Relaxed crystal structures

Mg3(SO4)2(OH)2 (P43212), relaxed in r2SCAN:
{"group": "P4_32_12", "cell": {"a": 7.457, "c": 12.91}, "sites": [["Mg", "4a", 0.1236, 0.1236, 0], ["Mg", "8b", 0.1018, 0.3564, 0.7563], ["H", "8b", 0.1023, 0.821, 0.3592], ["S", "8b", 0.0023, 0.7494, 0.8726], ["O", "8b", 0.0115, 0.7426, 0.3876], ["O", "8b", 0.1082, 0.1388, 0.3052], ["O", "8b", 0.1108, 0.3579, 0.4413], ["O", "8b", 0.118, 0.6276, 0.8101], ["O", "8b", 0.1243, 0.8666, 0.9336]]}

Cs4Mg3F10 (Cmce), relaxed in r2SCAN:
{"group": "Cmce", "cell": {"a": 6.127, "b": 14.56, "c": 13.627}, "sites": [["Cs", "8f", 0, 0.246, 0.107], ["Cs", "8f", 0, 0.5509, 0.1388], ["Mg", "4a", 0, 0, 0], ["Mg", "8f", 0, 0.8834, 0.1572], ["F", "8e", 0.25, 0.8901, 0.25], ["F", "8f", 0, 0.0257, 0.1429], ["F", "16g", 0.2101, 0.9038, 0.04], ["F", "8f", 0, 0.7522, 0.1481]]}

Cs4Mg3Cl10 (Cmce), relaxed in r2SCAN:
{"group": "Cmce", "cell": {"a": 7.319, "b": 17.061, "c": 16.455}, "sites": [["Cs", "8f", 0, 0.2405, 0.1148], ["Cs", "8f", 0, 0.5325, 0.1389], ["Mg", "4a", 0, 0, 0], ["Mg", "8f", 0, 0.8745, 0.147], ["Cl", "8e", 0.25, 0.8806, 0.25], ["Cl", "8f", 0, 0.0296, 0.1479], ["Cl", "16g", 0.229, 0.8959, 0.0319], ["Cl", "8f", 0, 0.7343, 0.1406]]}

Cs4Mg3Cl2F8 (Cmce), relaxed in r2SCAN:
{"group": "Cmce", "cell": {"a": 6.312, "b": 15.948, "c": 13.896}, "sites": [["Cs", "8f", 0, 0.2587, 0.0907], ["Cs", "8f", 0, 0.5405, 0.1361], ["Mg", "4a", 0, 0, 0], ["Mg", "8f", 0, 0.9015, 0.1606], ["F", "8e", 0.25, 0.9068, 0.25], ["F", "8f", 0, 0.0265, 0.1406], ["F", "16g", 0.2035, 0.912, 0.044], ["Cl", "8f", 0, 0.7474, 0.1622]]}

Cs4Mg3Br2Cl8 (Cmce), relaxed in r2SCAN:
{"group": "Cmce", "cell": {"a": 7.377, "b": 17.495, "c": 16.435}, "sites": [["Cs", "8f", 0, 0.2418, 0.1107], ["Cs", "8f", 0, 0.529, 0.1387], ["Mg", "4a", 0, 0, 0], ["Mg", "8f", 0, 0.8799, 0.1477], ["Cl", "8e", 0.25, 0.8832, 0.25], ["Cl", "8f", 0, 0.0292, 0.148], ["Cl", "16g", 0.2272, 0.8983, 0.032], ["Br", "8f", 0, 0.7324, 0.1402]]}

Cs2Rb2Mg3Br4Cl6 (Cmce), relaxed in r2SCAN:
{"group": "Cmce", "cell": {"a": 7.287, "b": 17.439, "c": 16.484}, "sites": [["Cs", "8f", 0, 0.2435, 0.1089], ["Rb", "8f", 0, 0.5278, 0.1352], ["Mg", "4a", 0, 0, 0], ["Mg", "8f", 0, 0.8756, 0.1482], ["Cl", "8e", 0.25, 0.8783, 0.25], ["Br", "8f", 0, 0.0387, 0.157], ["Cl", "16g", 0.231, 0.901, 0.0353], ["Br", "8f", 0, 0.7283, 0.1337]]}

Cs4Mg3Br4Cl6 (Cmce), relaxed in r2SCAN:
{"group": "Cmce", "cell": {"a": 7.536, "b": 17.534, "c": 16.849}, "sites": [["Cs", "8f", 0, 0.2407, 0.1028], ["Cs", "8f", 0, 0.5269, 0.1396], ["Mg", "4a", 0, 0, 0], ["Mg", "8f", 0, 0.8772, 0.1391], ["Br", "8e", 0.25, 0.874, 0.25], ["Cl", "8f", 0, 0.0264, 0.1459], ["Cl", "16g", 0.2251, 0.8996, 0.0301], ["Br", "8f", 0, 0.7308, 0.1235]]}

Cs4Mg3Br4Cl6 (Cmce), relaxed in PBE0:
{"group": "Cmce", "cell": {"a": 7.609, "b": 17.601, "c": 16.981}, "sites": [["Cs", "8f", 0, 0.2419, 0.1015], ["Cs", "8f", 0, 0.5277, 0.1402], ["Mg", "4a", 0, 0, 0], ["Mg", "8f", 0, 0.8785, 0.1397], ["Br", "8e", 0.25, 0.8756, 0.25], ["Cl", "8f", 0, 0.0265, 0.1451], ["Cl", "16g", 0.2228, 0.9004, 0.0312], ["Br", "8f", 0, 0.7325, 0.1243]]}

Cs4CaMg2Br4Cl6 (Cmce), relaxed in r2SCAN:
{"group": "Cmce", "cell": {"a": 7.563, "b": 17.685, "c": 17.314}, "sites": [["Cs", "8f", 0, 0.2373, 0.1039], ["Cs", "8f", 0, 0.5218, 0.1423], ["Ca", "4a", 0, 0, 0], ["Mg", "8f", 0, 0.8697, 0.142], ["Br", "8e", 0.25, 0.8687, 0.25], ["Cl", "8f", 0, 0.022, 0.1539], ["Cl", "16g", 0.2322, 0.8909, 0.0372], ["Br", "8f", 0, 0.7249, 0.1264]]}

Cs4Mg3Br4Cl6 (Cmce), relaxed in r2SCAN:
{"group": "Cmce", "cell": {"a": 7.412, "b": 17.688, "c": 16.71}, "sites": [["Cs", "8f", 0, 0.246, 0.108], ["Cs", "8f", 0, 0.5313, 0.1344], ["Mg", "4a", 0, 0, 0], ["Mg", "8f", 0, 0.8784, 0.1492], ["Cl", "8e", 0.25, 0.8812, 0.25], ["Br", "8f", 0, 0.0391, 0.1535], ["Cl", "16g", 0.2253, 0.9006, 0.0359], ["Br", "8f", 0, 0.7336, 0.1353]]}

Cs4Mg3Br4Cl6 (I4/mmm), relaxed in r2SCAN:
{"group": "I4/mmm", "cell": {"a": 5.124, "c": 39.158}, "sites": [["Cs", "4e", 0, 0, 0.4324], ["Cs", "4e", 0, 0, 0.3008], ["Mg", "2a", 0, 0, 0], ["Mg", "4e", 0, 0, 0.1383], ["Cl", "4c", 0, 0.5, 0], ["Br", "4e", 0, 0, 0.0686], ["Cl", "8g", 0, 0.5, 0.1361], ["Br", "4e", 0, 0, 0.2059]]}
